Relaxed crystal structures

Bi2Mn2O3S2 (I4/mmm), relaxed in r2SCAN+rVV10:
{"group": "I4/mmm", "cell": {"a": 3.96, "c": 18.234}, "sites": [["Bi", "4e", 0, 0, 0.1826], ["Mn", "4c", 0, 0.5, 0], ["O", "2a", 0, 0, 0], ["O", "4d", 0, 0.5, 0.25], ["S", "4e", 0, 0, 0.4018]]}

Bi2Mn2O3S2 (I-4m2), relaxed in r2SCAN+rVV10:
{"group": "I-4m2", "cell": {"a": 3.885, "c": 19.351}, "sites": [["Bi", "4e", 0, 0, 0.1851], ["Mn", "4f", 0, 0.5, 0.0257], ["O", "2a", 0, 0, 0], ["O", "2c", 0, 0.5, 0.25], ["O", "2d", 0, 0.5, 0.75], ["S", "4e", 0, 0, 0.3953]]}

BiMnO2F (Cc), relaxed in r2SCAN+rVV10:
{"group": "Cc", "cell": {"a": 10.249, "b": 5.811, "c": 5.734, "beta": 125.12}, "sites": [["Bi", "4a", 0.991, 0.2164, 0], ["Mn", "4a", 0.2291, 0.222, 0.6775], ["F", "4a", 0.1521, 0.4556, 0.8601], ["O", "4a", 0.7235, 0.4114, 0.8341], ["O", "4a", 0.9558, 0.8555, 0.841]]}

BiCrO3 (R3c), relaxed in r2SCAN+rVV10:
{"group": "R3c", "cell": {"a": 5.5, "c": 13.451}, "sites": [["Bi", "6a", 0, 0, 0], ["Cr", "6a", 0, 0, 0.2246], ["O", "18b", 0.4418, 0.0158, 0.9648]]}

BiNiO2F (Cc), relaxed in r2SCAN+rVV10:
{"group": "Cc", "cell": {"a": 9.837, "b": 5.578, "c": 5.609, "beta": 125.58}, "sites": [["Bi", "4a", 0.991, 0.2192, 0], ["Ni", "4a", 0.226, 0.2289, 0.6697], ["F", "4a", 0.1878, 0.456, 0.9155], ["O", "4a", 0.735, 0.4268, 0.8636], ["O", "4a", 0.9677, 0.8314, 0.8745]]}

BiCuO2F (Cc), relaxed in r2SCAN+rVV10:
{"group": "Cc", "cell": {"a": 9.737, "b": 5.867, "c": 5.669, "beta": 127.29}, "sites": [["Bi", "4a", 0.991, 0.2147, 0], ["Cu", "4a", 0.2317, 0.2259, 0.6787], ["F", "4a", 0.1852, 0.4282, 0.8946], ["O", "4a", 0.7443, 0.4103, 0.889], ["O", "4a", 0.9699, 0.8453, 0.875]]}

BiRuO3 (Cc), relaxed in r2SCAN:
{"group": "Cc", "cell": {"a": 10.026, "b": 5.65, "c": 5.494, "beta": 127.48}, "sites": [["Bi", "4a", 0, 0.2478, 0], ["Ru", "4a", 0.2386, 0.2518, 0.7077], ["O", "4a", 0.176, 0.4699, 0.92], ["O", "4a", 0.76, 0.4348, 0.9146], ["O", "4a", 0.9879, 0.8431, 0.9091]]}

BiNiO2F (Cm), relaxed in r2SCAN+rVV10:
{"group": "Cm", "cell": {"a": 8.084, "b": 7.743, "c": 5.727, "beta": 134.88}, "sites": [["Bi", "2a", 0, 0, 0], ["Bi", "2a", 0.4572, 0, 0.966], ["Ni", "4b", 0.0246, 0.2531, 0.4439], ["O", "2a", 0.0954, 0, 0.4676], ["O", "2a", 0.4447, 0, 0.3324], ["O", "4b", 0.3088, 0.2707, 0.9403], ["F", "4b", 0.2794, 0.292, 0.4397]]}

BiCuO2F (P4mm), relaxed in r2SCAN:
{"group": "P4mm", "cell": {"a": 3.781, "c": 4.828}, "sites": [["Bi", "1a", 0, 0, 0], ["Cu", "1b", 0.5, 0.5, 0.355], ["O", "2c", 0.5, 0, 0.2572], ["F", "1b", 0.5, 0.5, 0.8042]]}

BiMnO2F (Cm), relaxed in r2SCAN+rVV10:
{"group": "Cm", "cell": {"a": 9.708, "b": 7.642, "c": 6.3, "beta": 140.65}, "sites": [["Bi", "2a", 0, 0, 0], ["Bi", "2a", 0.4551, 0, 0.9578], ["Mn", "4b", 0.0054, 0.2499, 0.4308], ["O", "2a", 0.107, 0, 0.4602], ["O", "2a", 0.4603, 0, 0.2946], ["O", "4b", 0.3274, 0.281, 0.917], ["F", "4b", 0.2929, 0.291, 0.4217]]}

BiNiO2F (Cm), relaxed in HSE06+D3:
{"group": "Cm", "cell": {"a": 8.169, "b": 7.71, "c": 5.757, "beta": 135.29}, "sites": [["Bi", "2a", 0, 0, 0], ["Bi", "2a", 0.4571, 0, 0.9664], ["Ni", "4b", 0.0245, 0.2527, 0.4417], ["O", "2a", 0.0999, 0, 0.4662], ["O", "2a", 0.445, 0, 0.3248], ["O", "4b", 0.3121, 0.2726, 0.937], ["F", "4b", 0.2815, 0.2937, 0.4363]]}

BiNiO2F (P4mm), relaxed in r2SCAN+rVV10:
{"group": "P4mm", "cell": {"a": 3.913, "c": 4.214}, "sites": [["Bi", "1a", 0, 0, 0], ["Ni", "1b", 0.5, 0.5, 0.3507], ["O", "2c", 0.5, 0, 0.2744], ["F", "1b", 0.5, 0.5, 0.8227]]}

BiNiO2F (Imma), relaxed in r2SCAN+rVV10:
{"group": "Imma", "cell": {"a": 5.431, "b": 7.859, "c": 5.781}, "sites": [["Bi", "4e", 0, 0.25, 0.444], ["Ni", "4a", 0, 0, 0], ["O", "8g", 0.25, 0.0709, 0.25], ["F", "4e", 0, 0.25, 0.911]]}
